Relaxed structures: P-6m2 MoC(10-11) on P6/mmm Li3N(10-10)

5 cells of MoC(10-11) on 4 of Li3N(10-10), with [10-1-2] along [0001]; the film is strained by +1.9% and −0.7% in the plane and −0.5% along its normal. The learned potential PET-MAD placed the film on the substrate, for up to three pairs of terminations. DFT then relaxed up to 6 Å on each side of the interface, with the rest of the substrate held and the rest of the film rigid, and the same atoms of each slab alone.

The interface (35 C, 96 Li, 35 Mo and 32 N atoms), relaxed in r2SCAN+rVV10:
198
Lattice="0 7.7063 0 -7.2212 -3.8532 0 0 0 50.4" pbc="T T F"
Li -7.218 -1.931 7.217
Li -7.218 1.922 7.217
Li -3.608 1.922 7.217
Li -3.608 5.775 7.217
Li -5.412 -0.001 8.218
Li -1.801 -0.001 8.218
Li -5.412 3.852 8.218
Li -1.801 3.852 8.218
N -5.416 -1.929 8.271
N -5.416 1.925 8.271
N -1.806 1.925 8.271
N -1.806 5.778 8.271
Li -3.614 1.924 9.307
Li -0.003 1.924 9.307
Li -3.614 5.777 9.307
Li -0.003 5.777 9.307
Li -5.422 -1.925 10.33
Li -5.422 1.928 10.33
Li -1.811 1.928 10.33
Li -1.811 5.781 10.33
N -3.611 -1.926 11.37
Li -3.61 0.002 11.371
Li 0.001 0.002 11.371
N -3.611 1.928 11.37
N -0.001 1.928 11.37
Li -3.61 3.855 11.371
Li 0.001 3.855 11.371
N -0.001 5.781 11.37
Li -5.416 -1.927 12.396
Li -5.416 1.927 12.396
Li -1.805 1.927 12.396
Li -1.805 5.78 12.396
Li -3.611 -1.927 13.438
Li -3.611 1.927 13.438
Li 0 1.927 13.438
Li 0 5.78 13.438
N -5.416 -1.927 14.48
Li -5.416 0 14.48
Li -1.805 0 14.48
N -5.416 1.927 14.48
N -1.805 1.927 14.48
Li -5.416 3.853 14.48
Li -1.805 3.853 14.48
N -1.805 5.78 14.48
Li -3.611 -1.927 15.523
Li -3.611 1.927 15.523
Li 0 1.927 15.523
Li 0 5.78 15.523
Li -5.416 -1.927 16.565
Li -5.416 1.927 16.565
Li -1.805 1.927 16.565
Li -1.805 5.78 16.565
N -3.611 -1.927 17.607
Li -3.611 0 17.607
Li 0 0 17.607
N -3.611 1.927 17.607
N 0 1.927 17.607
Li -3.611 3.853 17.607
Li 0 3.853 17.607
N 0 5.78 17.607
Li -5.416 -1.927 18.65
Li -5.416 1.927 18.65
Li -1.805 1.927 18.65
Li -1.805 5.78 18.65
Li -3.611 -1.927 19.692
Li -3.611 1.927 19.692
Li 0 1.927 19.692
Li 0 5.78 19.692
N -5.416 -1.927 20.734
Li -5.416 0 20.734
Li -1.805 0 20.734
N -5.416 1.927 20.734
N -1.805 1.927 20.734
Li -5.416 3.853 20.734
Li -1.805 3.853 20.734
N -1.805 5.78 20.734
Li -3.611 -1.927 21.776
Li -3.611 1.927 21.776
Li 0 1.927 21.776
Li 0 5.78 21.776
Li -5.416 -1.927 22.819
Li -5.416 1.927 22.819
Li -1.805 1.927 22.819
Li -1.805 5.78 22.819
N -3.611 -1.927 23.861
Li -3.611 0 23.861
Li 0 0 23.861
N -3.611 1.927 23.861
N 0 1.927 23.861
Li -3.611 3.853 23.861
Li 0 3.853 23.861
N 0 5.78 23.861
Li -5.416 -1.927 24.903
Li -5.416 1.927 24.903
Li -1.805 1.927 24.903
Li -1.805 5.78 24.903
Li -3.611 -1.927 25.946
Li -3.611 1.927 25.946
Li 0 1.927 25.946
Li 0 5.78 25.946
Li -5.259 3.817 26.63
Li -5.493 -0.033 26.787
Li -1.831 3.855 26.755
Li -1.733 -0.05 26.883
N -5.492 -1.97 26.982
N -5.33 1.91 27.038
N -1.794 5.738 26.994
N -1.875 1.925 27.092
Li -3.633 0.847 28.003
Li -3.582 5.654 28.012
Li -0.015 5.675 28.012
Li -6.788 -3.166 28.062
Li -0.163 2.684 28.064
Li -3.604 2.849 28.201
Li -5.356 -1.72 29.07
Li -5.476 1.699 29.097
Li -1.771 5.298 29.122
Li -1.743 1.712 29.264
N -7.065 -2.307 29.799
N -3.657 1.553 29.901
Li -2.813 -0.401 30.129
N -3.611 5.503 30.068
N -0.019 5.508 30.116
Li -0.379 7.364 30.209
Li -5.44 4.041 30.271
Li -0.099 3.672 30.502
Li -4.684 0.028 30.643
Li -3.153 3.715 30.586
Mo -0.183 1.628 31.842
Mo -1.612 5.647 31.835
Mo -3.025 1.652 31.877
Mo -5.991 1.811 31.879
Mo -4.504 -2.106 31.956
C -5.945 -0.508 32.133
C -1.622 3.312 32.08
C -3.047 -0.465 32.21
C -4.545 3.367 32.161
C -0.188 7.247 32.233
Mo -4.522 0.017 33.727
Mo -3.052 3.843 33.689
Mo -0.182 3.839 33.675
Mo -5.948 3.871 33.743
Mo -1.623 0.014 33.75
C -5.979 1.655 34.014
C -3.079 1.664 34.048
C -1.61 5.493 33.995
C -4.484 -2.19 34.06
C -0.172 1.667 34.061
Mo -5.955 -1.701 35.605
Mo -4.51 2.149 35.597
Mo -1.619 2.153 35.605
Mo -3.06 5.997 35.593
Mo -0.179 5.992 35.587
C -4.506 -0.065 35.896
C -1.619 -0.065 35.901
C -5.954 3.788 35.899
C -3.063 3.785 35.886
C -0.176 3.787 35.883
Mo -5.953 0.434 37.465
Mo -3.064 0.434 37.465
Mo -0.176 0.433 37.465
Mo -4.508 4.287 37.465
Mo -1.62 4.287 37.465
C -5.953 -1.777 37.774
C -4.508 2.076 37.774
C -1.62 2.076 37.774
C -3.064 5.929 37.774
C -0.176 5.929 37.774
Mo -4.509 -1.299 39.323
Mo -5.954 2.554 39.323
Mo -3.065 2.554 39.323
Mo -0.176 2.554 39.323
Mo -1.621 6.407 39.323
C -5.955 0.319 39.629
C -3.067 0.319 39.629
C -0.178 0.319 39.629
C -4.511 4.173 39.629
C -1.623 4.173 39.629
Mo -5.955 -3.028 41.206
Mo -4.51 0.825 41.206
Mo -1.622 0.825 41.206
Mo -3.066 4.678 41.206
Mo -0.178 4.678 41.206
C -4.51 -1.384 41.48
C -5.954 2.469 41.48
C -3.065 2.469 41.48
C -0.177 2.469 41.48
C -1.621 6.322 41.48
Mo -5.952 -0.842 43.034
Mo -3.063 -0.842 43.034
Mo -4.507 3.011 43.034
Mo -1.619 3.011 43.034
Mo -0.175 6.864 43.034
C -5.955 -3.15 43.28
C -4.51 0.703 43.28
C -1.622 0.703 43.28
C -3.066 4.556 43.28
C -0.178 4.556 43.28

The strained slab of P-6m2 MoC(10-11) alone (35 C and 35 Mo atoms), relaxed in r2SCAN+rVV10:
70
Lattice="0 7.7063 0 -7.2212 -3.8532 0 0 0 25.6" pbc="T T F"
Mo -4.554 -2.18 7.101
Mo -5.998 1.673 7.101
Mo -3.109 1.673 7.101
Mo -0.221 1.673 7.101
Mo -1.665 5.526 7.101
C -5.997 -0.579 7.324
C -3.108 -0.579 7.324
C -4.552 3.274 7.324
C -1.664 3.274 7.324
C -0.22 7.127 7.324
Mo -4.553 -0.073 8.884
Mo -1.664 -0.073 8.884
Mo -5.997 3.78 8.884
Mo -3.109 3.78 8.884
Mo -0.22 3.78 8.884
C -4.554 -2.272 9.161
C -5.998 1.581 9.161
C -3.109 1.581 9.161
C -0.221 1.581 9.161
C -1.665 5.434 9.161
Mo -5.996 -1.775 10.752
Mo -4.552 2.079 10.752
Mo -1.663 2.079 10.752
Mo -3.108 5.932 10.752
Mo -0.219 5.932 10.752
C -4.552 -0.138 11.058
C -1.663 -0.138 11.058
C -5.996 3.715 11.058
C -3.108 3.715 11.058
C -0.219 3.715 11.058
Mo -5.995 0.368 12.623
Mo -3.107 0.368 12.623
Mo -0.218 0.368 12.623
Mo -4.551 4.221 12.623
Mo -1.663 4.221 12.623
C -5.995 -1.843 12.933
C -4.551 2.01 12.933
C -1.663 2.01 12.933
C -3.107 5.864 12.933
C -0.218 5.864 12.933
Mo -4.552 -1.365 14.481
Mo -5.996 2.488 14.481
Mo -3.108 2.488 14.481
Mo -0.219 2.488 14.481
Mo -1.663 6.341 14.481
C -5.998 0.254 14.787
C -3.109 0.254 14.787
C -0.221 0.254 14.787
C -4.554 4.107 14.787
C -1.665 4.107 14.787
Mo -5.997 -3.094 16.364
Mo -4.553 0.759 16.364
Mo -1.665 0.759 16.364
Mo -3.109 4.612 16.364
Mo -0.22 4.612 16.364
C -4.552 -1.45 16.638
C -5.997 2.403 16.638
C -3.108 2.403 16.638
C -0.22 2.403 16.638
C -1.664 6.257 16.638
Mo -5.994 -0.908 18.192
Mo -3.106 -0.908 18.192
Mo -4.55 2.945 18.192
Mo -1.662 2.945 18.192
Mo -0.217 6.799 18.192
C -4.553 0.637 18.439
C -1.665 0.637 18.439
C -5.997 4.491 18.439
C -3.109 4.491 18.439
C -0.22 4.49 18.439
